Relaxed structures from a DFT study of the 180° domain wall on (21-30) in wurtzite Al0.630Sc0.370N

They can include metastable forms and reference structures, such as a clean host or a free molecule. Learned potentials proposed many of the starting structures, and made any amorphous part.

The alloy with the wall at one place (Al68N108Sc40), relaxed in r2SCAN+rVV10:
216
Lattice="9.9933 0 -0.0043 0 8.679 -0.0093 -0.0126 3.0667 29.0858" pbc="T T T"
N 7.586 0.34 0.243
Al 9.587 0.29 0.295
N 2.686 0.117 0.54
Sc 4.77 0.137 0.464
N 0.165 2.035 0.64
Al 7.048 2.126 0.73
Sc 2.303 2.049 0.832
N 5.087 2.125 0.919
N 7.705 5.612 1.367
Al 9.627 5.794 1.369
Al 4.563 5.855 1.604
N 2.672 5.985 1.601
N 0.075 7.651 1.62
Sc 7.273 7.602 1.827
Al 2.053 7.69 1.865
N 5.218 7.546 2.052
N 7.504 2.694 2.508
Sc 9.612 2.751 2.499
Al 4.638 2.69 2.666
N 2.749 2.635 2.76
Al 7.015 4.551 2.804
N 0.199 4.701 2.76
Sc 2.252 4.626 2.997
N 5.067 4.564 2.952
N 2.603 8.303 3.625
Sc 9.731 8.337 3.633
Al 4.578 8.272 3.673
N 7.659 8.356 3.74
Al 7.059 1.462 3.944
N 5.155 1.428 4.01
Al 2.16 1.431 4.064
N 0.283 1.564 4.074
N 7.541 5.29 4.485
Sc 9.638 5.248 4.656
Al 4.615 5.258 4.723
N 2.72 5.406 4.828
Al 7.061 7.061 5.002
N 5.156 7.062 5.07
Al 2.157 7.165 5.105
N 0.282 7.133 5.171
N 7.73 2.097 5.585
Al 4.598 2.004 5.745
Al 9.618 2.072 5.742
N 2.712 1.897 5.799
N 0.126 3.836 6.095
Sc 2.264 3.883 6.148
N 4.969 3.928 6.103
Sc 7.106 3.988 6.079
N 7.7 7.43 6.756
Al 4.617 7.707 6.777
Al 9.614 7.653 6.817
N 2.743 7.822 6.76
N 5.228 0.788 7.047
Sc 7.292 0.78 7.12
N 0.053 0.842 7.212
Al 2.047 0.831 7.212
Al 4.601 4.555 7.918
Sc 9.682 4.577 7.947
N 7.588 4.63 8.034
N 2.696 4.425 8.064
N 0.291 6.534 8.132
Al 7.017 6.435 8.23
Sc 2.344 6.459 8.266
N 5.027 6.461 8.271
Sc 4.674 1.44 8.935
N 2.576 1.419 8.99
N 7.664 1.526 9.043
Al 9.603 1.469 9.018
N 5.249 3.395 9.221
Al 7.125 3.322 9.328
N 0.189 3.206 9.408
Al 2.084 3.25 9.394
N 7.594 7.196 9.864
Sc 9.687 7.094 9.969
N 2.66 7.111 10.223
Al 4.588 7.106 10.158
Al 2.105 8.917 10.44
N 0.217 9.02 10.426
Al 7.101 8.959 10.374
N 5.204 8.864 10.523
N 2.676 4.004 11.042
N 7.6 3.813 11.095
Al 9.579 3.83 11.075
Sc 4.721 3.968 11.124
N 0.192 5.612 11.344
Sc 7.173 5.838 11.403
Al 2.123 5.765 11.458
N 5.082 5.957 11.587
N 7.699 9.599 12.039
Al 9.594 9.58 12.106
N 2.719 9.37 12.165
Al 4.599 9.416 12.252
N 0.195 2.641 12.372
Al 7.047 2.627 12.489
Sc 2.254 2.668 12.565
N 5.097 2.561 12.671
N 7.797 6.416 13.222
Sc 9.844 6.424 13.218
N 2.498 6.396 13.342
Al 4.501 6.442 13.357
Al 2.09 8.326 13.579
Sc 7.226 8.299 13.591
N 0.118 8.469 13.588
N 5.049 8.235 13.656
N 7.536 3.22 14.19
Sc 9.633 3.189 14.247
Al 4.677 3.341 14.392
N 2.716 3.376 14.483
N 0.117 5.096 14.722
N 5.112 5.188 14.72
Sc 7.247 5.178 14.719
Al 2.077 5.108 14.78
N 2.165 9.064 15.335
Al 0.223 8.973 15.441
Al 5.191 8.813 15.453
N 7.093 8.711 15.585
N 9.525 1.936 15.823
N 4.828 2.033 15.865
Sc 7.426 2.013 15.896
Al 2.839 2.077 15.85
N 2.133 5.644 16.578
Sc 0.013 5.77 16.632
Al 5.248 5.81 16.565
N 4.616 7.573 16.727
N 7.249 5.845 16.771
Sc 2.558 7.642 16.818
N 9.748 7.819 16.918
Al 7.76 7.699 16.978
Sc 0.186 2.643 17.602
N 2.31 2.686 17.558
Al 5.198 2.768 17.665
N 7.086 2.77 17.814
Al 2.784 4.525 17.934
N 4.693 4.584 17.923
Al 7.637 4.534 18.127
N 9.506 4.493 18.114
Sc 5.069 8.339 18.609
N 7.134 8.401 18.617
Al 0.261 8.342 18.723
N 2.237 8.378 18.781
N 9.534 10.02 19.021
Al 2.752 10.237 19.023
Al 7.659 10.156 19.079
N 4.641 10.34 19.072
Al 5.183 5.115 19.732
N 2.299 5.175 19.687
N 7.086 5.058 19.851
Sc 0.203 5.194 19.876
N 4.669 6.902 20.043
Al 2.742 7.003 20.055
Sc 7.62 7.071 20.131
N 9.697 7.197 20.11
N 2.091 2.252 20.628
Al 5.251 10.831 20.793
N 7.216 10.716 20.909
Sc 0.024 10.76 20.851
Al 2.76 3.939 21.096
N 4.681 3.952 21.167
Al 7.625 3.917 21.269
N 9.475 3.969 21.345
N 2.148 7.575 21.761
Al 0.212 7.627 21.89
Sc 5.117 7.646 21.917
N 7.198 7.704 22.082
Sc 2.541 9.593 22.137
N 4.605 9.627 22.064
N 9.708 9.398 22.424
Al 7.768 9.489 22.36
N 2.058 4.377 22.806
Al 5.212 4.554 22.927
Al 0.175 4.5 22.971
N 7.116 4.542 23.023
N 9.65 6.325 23.177
Sc 2.604 6.297 23.319
Al 7.717 6.367 23.33
N 4.709 6.305 23.419
Sc 5.175 10.159 23.958
N 2.081 10.265 24.044
Al 0.18 10.197 24.107
N 7.277 10.173 24.079
N 4.528 3.391 24.212
Al 2.644 3.352 24.284
Al 7.75 3.335 24.4
N 9.639 3.353 24.403
Al 5.305 6.994 25.082
Sc 9.972 7.013 25.132
N 2.012 6.952 25.155
N 7.309 7.005 25.158
N 4.725 8.75 25.399
Sc 2.616 8.866 25.448
Al 7.744 8.938 25.486
N 9.645 9.048 25.513
N 2.114 4.063 25.972
Al 0.201 3.946 26.14
Sc 5.132 3.977 26.084
N 7.244 3.906 26.164
Al 2.692 5.803 26.443
N 4.588 5.911 26.423
Al 7.716 5.721 26.629
N 9.595 5.652 26.68
Al 0.147 9.525 27.267
N 2.032 9.536 27.256
Sc 5.218 9.482 27.29
N 7.344 9.497 27.3
Al 7.777 11.375 27.537
N 4.584 11.386 27.554
N 9.753 11.381 27.579
Sc 2.475 11.456 27.603
N 2.255 6.296 28.213
Al 0.286 6.302 28.294
N 7.157 6.386 28.327
Sc 4.992 6.449 28.376
Al 7.789 8.141 28.639
N 9.794 8.169 28.634
Sc 2.476 8.309 28.77
N 4.622 8.371 28.893

The alloy with the wall at one place (Al68N108Sc40), relaxed in r2SCAN+rVV10:
216
Lattice="9.9933 0 0 0 8.679 0 -0.0017 2.9651 29.0782" pbc="T T T"
N 2.712 0.409 0.207
Al 4.622 0.333 0.317
Al 9.585 0.207 0.394
N 7.681 0.098 0.518
N 0.101 1.957 0.724
Al 2.062 2.112 0.715
Sc 7.252 2.049 0.835
N 5.138 2.115 0.756
N 2.77 5.722 1.435
Al 4.697 5.808 1.472
Sc 9.577 5.914 1.591
N 5.089 7.689 1.634
Sc 2.261 7.73 1.746
N 7.467 5.889 1.762
Al 7.025 7.707 1.86
N 0.19 7.854 1.856
N 2.633 2.69 2.471
Al 4.572 2.764 2.472
Sc 9.727 2.719 2.59
N 7.656 2.848 2.698
Al 2.221 4.566 2.84
N 0.371 4.604 2.91
N 5.089 4.569 2.883
Al 7.019 4.576 3.032
N 7.606 8.516 3.52
Sc 4.741 8.37 3.597
Al 9.584 8.411 3.574
N 2.672 8.361 3.688
Al 2.16 1.499 3.925
N 5.19 1.706 3.912
N 0.284 1.389 4.022
Al 7.075 1.62 4.001
N 2.607 5.243 4.647
Al 4.562 5.173 4.636
N 7.704 5.019 4.738
Sc 9.781 5.176 4.768
N 5.261 6.88 4.903
Sc 7.31 7.032 5
Al 2.067 7.116 4.976
N 0.042 7.25 5.056
N 2.721 2.233 5.559
Al 4.629 2.224 5.634
Sc 9.636 2.047 5.844
N 7.564 2.103 5.8
N 5.159 4.012 6.043
Al 7.071 3.938 6.133
Al 2.177 3.951 6.067
N 0.307 3.924 6.298
N 2.708 7.613 6.653
Sc 4.779 7.61 6.752
N 5.162 0.956 6.94
Al 9.537 7.68 6.897
N 7.566 7.707 6.992
Sc 2.208 0.882 7.09
Al 7.077 0.886 7.175
N 0.104 9.409 7.386
N 2.753 4.385 7.799
Al 4.636 4.525 7.804
Al 9.58 4.548 7.91
N 7.681 4.573 7.868
N 0.108 6.352 8.114
Sc 2.203 6.33 8.163
N 5.135 6.288 8.326
Al 7.069 6.37 8.308
Sc 4.758 1.509 8.883
N 2.691 1.611 8.934
N 7.578 1.484 8.971
Al 9.527 1.495 9.021
N 5.327 3.428 9.119
Al 2.048 3.345 9.229
N 0.096 3.332 9.326
Al 7.168 3.361 9.268
Al 4.607 6.985 10.025
N 7.595 7.006 10.04
Sc 9.64 7.038 10.024
N 2.664 6.951 10.091
N 5.226 8.732 10.266
Al 7.118 8.844 10.346
Sc 2.139 8.937 10.363
N 0.023 9.056 10.464
N 2.6 4.035 10.893
Sc 4.678 4.036 10.944
N 7.618 3.939 11.077
Al 9.559 3.896 11.121
Al 2.049 5.737 11.39
Al 7.13 5.801 11.443
N 5.23 5.927 11.415
N 0.115 5.662 11.483
N 2.784 9.531 12.139
Sc 4.874 9.418 12.197
N 7.51 9.508 12.189
Al 9.505 9.584 12.18
N 0.073 2.673 12.518
Sc 2.245 2.728 12.475
N 5.121 2.743 12.457
Al 7.066 2.743 12.481
Al 0.194 6.331 13.246
N 2.156 6.281 13.193
N 7.336 6.376 13.275
Sc 5.162 6.391 13.413
Al 7.77 8.169 13.645
N 9.746 8.234 13.591
Sc 2.517 8.268 13.682
N 4.604 8.267 13.898
Al 0.222 3.225 14.332
N 7.162 3.392 14.257
Sc 5.038 3.258 14.45
N 2.252 3.132 14.525
Al 7.787 5.117 14.64
N 9.73 5.056 14.592
Sc 2.555 5.125 14.863
N 4.628 5.173 14.985
N 7.129 8.683 15.341
Al 0.178 8.921 15.384
N 9.624 2.03 15.632
Al 5.245 8.764 15.558
N 2.048 8.974 15.566
Sc 7.57 2.013 15.758
Al 2.776 1.978 15.935
N 4.733 1.87 16.019
N 7.297 5.7 16.499
Al 5.312 5.725 16.631
Sc 0.001 5.755 16.582
N 9.578 7.765 16.729
N 2.061 5.688 16.787
Al 7.685 7.617 16.791
N 4.825 7.548 16.984
Sc 2.704 7.633 16.976
Sc 0.198 2.631 17.592
N 2.306 2.64 17.655
Al 5.217 2.624 17.712
N 7.136 2.679 17.71
Al 2.764 4.448 18.025
N 4.685 4.49 17.976
Al 7.694 4.464 17.984
N 9.56 4.483 18.139
N 7.232 8.338 18.505
Sc 0.079 8.26 18.696
Al 5.314 8.268 18.666
N 2.171 8.381 18.804
Al 7.691 10.112 19.039
N 4.689 10.041 19.07
Al 2.777 10.138 19.073
N 9.563 10.187 19.177
N 7.071 5.027 19.635
Al 5.222 5.053 19.709
Al 0.266 5.038 19.799
N 2.181 4.976 19.756
N 9.627 6.787 20.064
Sc 2.771 6.941 20.145
N 4.964 7.004 20.127
Sc 7.518 6.961 20.087
N 7.097 10.511 20.776
Al 5.227 10.631 20.797
Al 0.263 10.765 20.82
N 2.159 10.765 20.753
N 4.654 3.779 21.019
Al 2.719 3.832 21.155
Sc 7.709 3.801 21.155
N 9.805 3.887 21.258
Sc 0.051 7.542 21.921
N 2.116 7.484 21.985
Al 5.326 7.651 21.952
N 7.267 7.629 22.112
N 9.639 9.577 22.142
Al 7.716 9.495 22.228
Sc 2.685 9.439 22.28
N 4.776 9.47 22.269
Sc 5.09 4.475 22.938
N 2.273 4.443 23.01
Al 0.295 4.471 23.018
N 7.165 4.542 22.995
N 4.583 6.453 23.187
Al 2.705 6.337 23.322
N 9.67 6.205 23.444
Al 7.758 6.277 23.397
N 7.199 10.234 23.911
Al 5.264 10.126 24.034
Sc 0.137 10.093 24.067
N 2.215 10.089 24.183
Al 7.728 3.342 24.345
N 9.632 3.374 24.427
Al 2.742 3.194 24.459
N 4.627 3.173 24.509
N 7.149 6.788 25.084
Al 0.285 6.899 25.083
Sc 5.087 6.907 25.134
N 2.258 7.033 25.058
Sc 7.605 8.763 25.395
N 9.68 8.639 25.467
Al 2.794 8.857 25.49
N 4.732 8.941 25.464
N 7.117 3.936 26.015
N 2.126 3.667 26.174
Al 0.228 3.825 26.173
Al 5.238 3.831 26.175
Al 7.775 5.645 26.416
N 9.749 5.643 26.4
Sc 2.577 5.649 26.636
N 4.644 5.56 26.688
N 7.047 9.427 27.217
Al 5.168 9.454 27.248
Sc 0.248 9.44 27.307
N 2.416 9.392 27.335
Al 2.821 11.27 27.554
N 4.801 11.297 27.601
Sc 7.544 11.337 27.588
N 9.67 11.403 27.608
N 7.278 6.182 28.174
Al 5.287 6.218 28.31
Sc 9.968 6.353 28.339
N 2.128 6.436 28.484
Al 2.869 8.119 28.718
N 4.875 8.099 28.683
Sc 7.369 8.197 28.776
N 9.47 8.277 28.757

The alloy with the wall at one place (Al68N108Sc40), relaxed in r2SCAN+rVV10:
216
Lattice="9.9933 0 0 0 8.679 0 -0.0017 2.9651 29.0782" pbc="T T T"
N 2.71 0.409 0.208
Al 4.619 0.334 0.318
Al 9.584 0.208 0.396
N 7.68 0.099 0.52
N 0.1 1.958 0.726
Al 2.06 2.113 0.717
Sc 7.249 2.05 0.836
N 5.135 2.116 0.756
N 2.766 5.722 1.437
Al 4.694 5.809 1.474
Sc 9.574 5.915 1.593
N 5.085 7.689 1.635
Sc 2.257 7.73 1.749
N 7.464 5.89 1.763
Al 7.021 7.708 1.861
N 0.186 7.855 1.86
N 2.628 2.691 2.473
Al 4.567 2.766 2.472
Sc 9.723 2.719 2.591
N 7.651 2.848 2.698
Al 2.216 4.566 2.844
N 0.366 4.605 2.912
N 5.083 4.569 2.885
Al 7.013 4.577 3.033
N 7.599 8.517 3.522
Sc 4.734 8.372 3.598
Al 9.577 8.412 3.577
N 2.666 8.362 3.693
Al 2.153 1.5 3.929
N 5.182 1.708 3.912
N 0.277 1.39 4.025
Al 7.068 1.621 4.002
Al 4.553 5.173 4.639
N 7.695 5.019 4.739
N 2.599 5.243 4.654
Sc 9.773 5.177 4.77
N 5.252 6.88 4.902
Sc 7.301 7.033 5.001
Al 2.057 7.117 4.981
N 0.033 7.251 5.061
N 2.71 2.235 5.565
Al 4.617 2.225 5.633
Sc 9.626 2.049 5.847
N 7.555 2.105 5.799
N 5.145 4.011 6.049
Al 7.058 3.939 6.132
Al 2.168 3.952 6.08
N 0.297 3.926 6.3
N 2.691 7.614 6.661
Sc 4.763 7.611 6.749
N 5.153 0.955 6.933
Al 9.526 7.68 6.903
N 7.555 7.708 6.99
Sc 2.191 0.883 7.094
Al 7.067 0.886 7.171
N 0.087 9.412 7.392
N 2.738 4.382 7.822
Al 4.621 4.525 7.813
Al 9.564 4.548 7.909
N 7.663 4.573 7.863
N 0.095 6.35 8.121
Sc 2.188 6.329 8.174
N 5.118 6.291 8.319
Al 7.058 6.372 8.306
Sc 4.748 1.508 8.871
N 2.68 1.608 8.938
N 7.551 1.486 8.971
Al 9.501 1.493 9.031
N 5.3 3.431 9.137
N 0.083 3.333 9.322
Al 2.027 3.337 9.255
Al 7.144 3.37 9.268
Al 4.585 6.975 10.017
N 7.594 7.008 10.031
Sc 9.645 7.032 10.038
N 2.628 6.938 10.116
N 5.193 8.727 10.258
Al 7.089 8.834 10.338
Sc 2.116 8.945 10.366
N 0.003 9.053 10.47
N 2.526 3.985 10.964
Sc 4.623 4.01 10.966
N 7.633 3.959 11.042
Al 9.556 3.908 11.105
Al 7.109 5.795 11.423
N 5.25 5.898 11.373
Al 2.033 5.729 11.462
N 0.117 5.683 11.562
N 2.736 9.547 12.169
Sc 4.796 9.481 12.155
N 7.479 9.481 12.175
Al 9.44 9.507 12.215
Al 7.11 2.74 12.434
N 5.229 2.766 12.45
N 9.923 2.652 12.526
Sc 2.084 2.714 12.584
N 2.652 6.246 13.168
N 7.562 6.393 13.232
Al 9.52 6.372 13.249
Sc 4.717 6.349 13.297
N 0.008 8.233 13.552
Sc 2.184 8.223 13.583
Al 7.073 8.21 13.606
N 5.084 8.287 13.793
Al 9.406 3.309 14.223
N 7.456 3.391 14.203
Sc 4.89 3.232 14.422
N 2.795 3.135 14.484
N 9.98 5.069 14.562
Al 7.139 5.199 14.7
Sc 2.14 5.021 14.751
N 5.223 5.193 14.923
N 7.182 8.673 15.412
Al 0.167 8.96 15.355
N 2.103 8.986 15.502
N 9.576 2.049 15.615
Al 5.291 8.733 15.597
Sc 7.491 1.992 15.821
Al 2.885 1.951 15.924
N 4.864 1.841 16.046
N 7.374 5.741 16.588
Sc 9.916 5.75 16.555
N 2.062 5.648 16.709
Al 5.357 5.748 16.684
N 9.65 7.79 16.736
Al 7.762 7.643 16.83
Sc 2.662 7.603 16.93
N 4.791 7.535 16.985
Sc 0.225 2.625 17.546
N 2.344 2.624 17.618
Al 5.242 2.631 17.74
N 7.15 2.7 17.758
Al 2.769 4.447 17.978
N 4.694 4.496 17.968
Al 7.734 4.464 18.03
N 9.595 4.467 18.142
N 7.236 8.354 18.514
Sc 0.113 8.268 18.709
Al 5.31 8.273 18.664
N 2.196 8.371 18.781
N 4.699 10.043 19.079
Al 2.791 10.133 19.058
Al 7.716 10.119 19.058
N 9.588 10.195 19.164
N 2.202 4.974 19.729
N 7.079 5.033 19.659
Al 5.229 5.055 19.713
Al 0.288 5.036 19.792
N 9.638 6.784 20.062
Sc 2.786 6.939 20.133
N 4.974 7.006 20.124
Sc 7.529 6.969 20.091
N 2.172 10.764 20.739
N 7.111 10.514 20.789
Al 5.239 10.631 20.804
Al 0.277 10.768 20.811
N 4.662 3.78 21.017
Al 2.729 3.832 21.139
Sc 7.725 3.804 21.169
N 9.823 3.89 21.256
Sc 0.062 7.539 21.919
N 2.128 7.483 21.976
Al 5.334 7.653 21.953
N 7.275 7.631 22.115
N 9.652 9.577 22.136
Al 7.729 9.495 22.234
Sc 2.691 9.441 22.273
N 4.783 9.47 22.272
Sc 5.095 4.475 22.938
N 2.284 4.443 23.003
Al 0.307 4.471 23.017
N 7.171 4.543 23.003
N 4.592 6.454 23.186
Al 2.713 6.338 23.317
N 9.678 6.205 23.444
Al 7.766 6.278 23.399
N 7.208 10.233 23.915
Al 5.27 10.126 24.036
Sc 0.144 10.094 24.065
N 2.222 10.089 24.178
Al 7.734 3.343 24.349
N 9.639 3.375 24.426
Al 2.748 3.194 24.456
N 4.633 3.173 24.509
N 7.155 6.789 25.086
Al 0.29 6.899 25.083
Sc 5.092 6.908 25.134
N 2.263 7.033 25.055
Sc 7.611 8.764 25.398
N 9.686 8.64 25.466
Al 2.797 8.857 25.488
N 4.736 8.941 25.465
N 7.121 3.937 26.018
N 2.13 3.667 26.171
Al 0.231 3.826 26.174
Al 5.241 3.831 26.176
Al 7.778 5.646 26.418
N 9.752 5.644 26.401
Sc 2.579 5.65 26.635
N 4.646 5.561 26.687
N 7.047 9.427 27.219
Al 5.168 9.454 27.249
Sc 0.25 9.441 27.308
N 2.418 9.392 27.334
Al 2.822 11.271 27.554
N 4.802 11.299 27.602
Sc 7.546 11.337 27.59
N 9.672 11.404 27.61
N 7.278 6.183 28.176
Al 5.286 6.219 28.311
Sc 9.969 6.354 28.34
N 2.128 6.436 28.485
Al 2.868 8.12 28.719
N 4.873 8.1 28.685
Sc 7.368 8.197 28.778
N 9.469 8.278 28.758

The alloy with the wall at one place (Al68N108Sc40), relaxed in r2SCAN+rVV10:
216
Lattice="9.9933 0 0 0 8.679 0 -0.0017 2.9651 29.0782" pbc="T T T"
N 2.708 0.41 0.209
Al 4.617 0.335 0.319
Al 9.581 0.208 0.397
N 7.677 0.1 0.52
N 0.098 1.958 0.727
Al 2.058 2.114 0.718
N 5.133 2.116 0.757
Sc 7.247 2.05 0.837
N 2.766 5.723 1.439
Al 4.694 5.809 1.477
Sc 9.571 5.915 1.597
N 5.085 7.69 1.635
Sc 2.257 7.73 1.748
N 7.461 5.891 1.766
Al 7.02 7.708 1.862
N 0.186 7.855 1.858
N 2.629 2.691 2.474
Al 4.567 2.765 2.474
Sc 9.723 2.72 2.592
N 7.651 2.848 2.699
Al 2.218 4.566 2.845
N 0.367 4.605 2.912
N 5.084 4.568 2.887
Al 7.013 4.576 3.035
N 7.602 8.517 3.521
Sc 4.735 8.371 3.599
Al 9.579 8.411 3.575
N 2.667 8.361 3.69
Al 2.156 1.499 3.929
N 5.185 1.706 3.914
N 0.28 1.389 4.022
Al 7.07 1.62 4.002
Al 4.557 5.171 4.642
N 7.699 5.017 4.74
N 2.603 5.242 4.654
Sc 9.777 5.175 4.77
N 5.256 6.879 4.902
Sc 7.305 7.031 4.998
Al 2.061 7.116 4.978
N 0.037 7.249 5.056
N 2.716 2.231 5.564
Al 4.623 2.223 5.635
Sc 9.631 2.047 5.843
N 7.559 2.103 5.798
Al 2.174 3.949 6.077
Al 7.063 3.936 6.134
N 5.151 4.009 6.052
N 0.303 3.922 6.298
N 2.7 7.614 6.655
Sc 4.771 7.609 6.749
N 5.159 0.954 6.938
Al 9.531 7.678 6.897
N 7.561 7.705 6.988
Sc 2.199 0.882 7.096
Al 7.074 0.883 7.171
N 0.096 9.409 7.383
N 2.748 4.379 7.816
Al 4.63 4.522 7.82
Al 9.572 4.543 7.906
N 7.67 4.567 7.866
N 0.101 6.346 8.112
Sc 2.195 6.325 8.163
N 5.131 6.29 8.319
Al 7.068 6.369 8.305
Sc 4.755 1.506 8.878
N 2.688 1.605 8.942
N 7.563 1.481 8.969
Al 9.517 1.488 9.021
N 5.307 3.428 9.149
N 0.096 3.33 9.318
Al 2.045 3.339 9.25
Al 7.152 3.362 9.271
Al 4.595 6.973 10.017
N 7.606 7.006 10.03
Sc 9.658 7.026 10.028
N 2.641 6.934 10.097
N 5.196 8.729 10.273
Al 7.094 8.832 10.338
Sc 2.148 8.934 10.372
N 0.031 9.042 10.45
N 2.565 3.995 10.949
Sc 4.663 4.001 10.995
Al 9.554 3.9 11.092
N 7.629 3.951 11.053
Al 7.114 5.793 11.421
N 5.257 5.903 11.378
N 0.138 5.668 11.545
Al 2.061 5.736 11.45
N 2.765 9.524 12.187
Sc 4.83 9.471 12.19
N 7.494 9.477 12.162
Al 9.446 9.502 12.173
N 9.946 2.638 12.493
Sc 2.087 2.704 12.524
Al 7.129 2.733 12.474
N 5.241 2.763 12.513
N 2.692 6.292 13.143
Al 9.514 6.338 13.22
N 7.562 6.37 13.229
Sc 4.761 6.37 13.311
N 0.014 8.206 13.507
Sc 2.141 8.23 13.604
Al 7.099 8.212 13.629
N 5.208 8.3 13.853
Al 9.502 3.286 14.22
N 7.581 3.361 14.231
N 2.674 3.137 14.461
Sc 4.754 3.193 14.479
N 0.018 5.075 14.543
Sc 2.146 5.067 14.711
Al 7.144 5.155 14.693
N 5.219 5.149 14.909
Al 9.58 8.856 15.247
N 7.692 8.711 15.306
N 2.695 8.95 15.464
N 0.027 2.006 15.568
Al 4.632 8.854 15.553
Al 2.056 1.992 15.785
Sc 7.308 1.983 15.818
N 5.232 1.881 16.008
Sc 9.942 5.729 16.547
N 7.36 5.758 16.572
N 2.067 5.609 16.684
Al 5.325 5.765 16.658
Al 7.767 7.634 16.826
N 9.76 7.761 16.767
N 4.755 7.54 16.971
Sc 2.587 7.573 16.976
Sc 0.066 2.637 17.642
N 2.193 2.609 17.601
Al 5.293 2.645 17.718
N 7.252 2.723 17.784
N 4.681 4.481 17.95
Al 2.736 4.407 17.956
Al 7.724 4.516 18.04
N 9.579 4.522 18.17
N 7.228 8.362 18.485
Al 5.293 8.285 18.621
Sc 0.106 8.258 18.748
N 2.178 8.374 18.821
Al 2.759 10.148 19.021
N 4.685 10.069 19.038
Al 7.7 10.11 19.088
N 9.559 10.165 19.235
N 2.199 4.983 19.719
Al 5.203 5.061 19.701
N 7.053 5.054 19.665
Al 0.286 5.059 19.816
N 9.606 6.789 20.098
N 4.972 7.028 20.115
Sc 7.5 6.987 20.099
Sc 2.792 6.945 20.153
N 2.168 10.773 20.732
N 7.08 10.515 20.8
Al 5.209 10.638 20.79
Al 0.276 10.774 20.845
N 4.649 3.789 21.012
Al 2.719 3.84 21.136
Sc 7.712 3.81 21.162
N 9.814 3.897 21.266
Sc 0.048 7.55 21.941
N 2.114 7.488 21.988
Al 5.322 7.665 21.954
N 7.261 7.641 22.125
Al 7.714 9.504 22.247
N 9.64 9.589 22.164
Sc 2.677 9.448 22.271
N 4.764 9.479 22.267
Sc 5.085 4.479 22.934
N 2.274 4.448 23.005
Al 0.296 4.477 23.026
N 7.162 4.546 22.999
N 4.582 6.459 23.183
Al 2.704 6.342 23.323
Al 7.754 6.28 23.403
N 9.666 6.208 23.455
N 7.192 10.239 23.923
Al 5.257 10.132 24.036
Sc 0.14 10.101 24.085
N 2.218 10.094 24.182
Al 7.725 3.347 24.351
N 9.629 3.381 24.433
Al 2.741 3.2 24.458
N 4.625 3.181 24.509
N 7.145 6.79 25.09
Al 0.282 6.902 25.091
Sc 5.083 6.91 25.134
N 2.256 7.035 25.061
Sc 7.601 8.766 25.401
N 9.677 8.641 25.476
Al 2.792 8.86 25.491
N 4.729 8.944 25.465
N 7.114 3.941 26.02
N 2.123 3.67 26.174
Al 0.225 3.83 26.179
Al 5.235 3.835 26.177
Al 7.772 5.649 26.422
N 9.746 5.647 26.407
Sc 2.574 5.652 26.64
N 4.641 5.564 26.69
N 7.042 9.429 27.222
Sc 0.246 9.442 27.315
N 2.414 9.394 27.338
Al 5.163 9.456 27.251
Al 2.818 11.273 27.555
N 4.798 11.301 27.602
Sc 7.54 11.339 27.59
N 9.667 11.405 27.611
N 7.274 6.185 28.179
Al 5.283 6.221 28.313
Sc 9.965 6.356 28.345
N 2.125 6.438 28.488
Al 2.866 8.121 28.721
N 4.871 8.101 28.687
Sc 7.364 8.199 28.781
N 9.465 8.279 28.764
